Relaxed structures: F-43m AlAs(110) on P42/mnm GeO2(110)

3 cells of AlAs(110) on 4 of GeO2(110), with [001] along [001]; the film is strained by +3.5% and +1.5% in the plane and −1.1% along its normal. The learned potential PET-MAD placed the film on the substrate, for up to three pairs of terminations. DFT then relaxed up to 6 Å on each side of the interface, with the rest of the substrate held and the rest of the film rigid, and the same atoms of each slab alone.

The strained slab of F-43m AlAs(110) alone (27 Al and 27 As atoms), relaxed in r2SCAN+rVV10:
54
Lattice="5.7505 0 0 0 12.4438 0 0 0 30.24" pbc="T T F"
As 3.342 4.145 7.024
As 3.342 8.292 7.024
As 3.341 12.441 7.023
Al 4.474 2.075 7.674
Al 4.475 6.222 7.673
Al 4.474 10.37 7.674
Al 2.031 4.143 9.101
Al 2.03 8.291 9.1
Al 2.03 12.439 9.1
As 0.628 2.07 9.187
As 0.629 6.216 9.186
As 0.628 10.366 9.186
As 3.466 0.001 11.145
As 3.468 4.148 11.146
As 3.468 8.296 11.145
Al 4.884 2.075 11.173
Al 4.885 6.222 11.174
Al 4.884 10.37 11.174
As 0.615 2.072 13.138
Al 2.02 4.146 13.139
As 0.615 6.22 13.138
Al 2.02 8.294 13.139
As 0.615 10.368 13.138
Al 2.02 12.442 13.139
Al 4.895 2.072 15.121
As 3.49 4.146 15.12
Al 4.895 6.22 15.121
As 3.49 8.294 15.12
Al 4.895 10.368 15.121
As 3.49 12.442 15.12
As 0.615 2.072 17.102
Al 2.02 4.146 17.102
As 0.615 6.22 17.102
Al 2.02 8.294 17.102
As 0.615 10.368 17.102
Al 2.02 12.442 17.102
As 3.468 0.001 19.097
Al 4.885 2.075 19.067
As 3.468 4.149 19.097
Al 4.885 6.223 19.067
As 3.468 8.296 19.097
Al 4.885 10.37 19.067
As 0.628 2.07 21.055
Al 2.029 4.144 21.141
As 0.628 6.218 21.055
Al 2.029 8.291 21.141
As 0.628 10.366 21.055
Al 2.029 12.439 21.141
Al 4.473 2.074 22.568
Al 4.473 6.222 22.568
Al 4.473 10.37 22.568
As 3.342 4.144 23.217
As 3.342 8.292 23.217
As 3.342 12.44 23.217
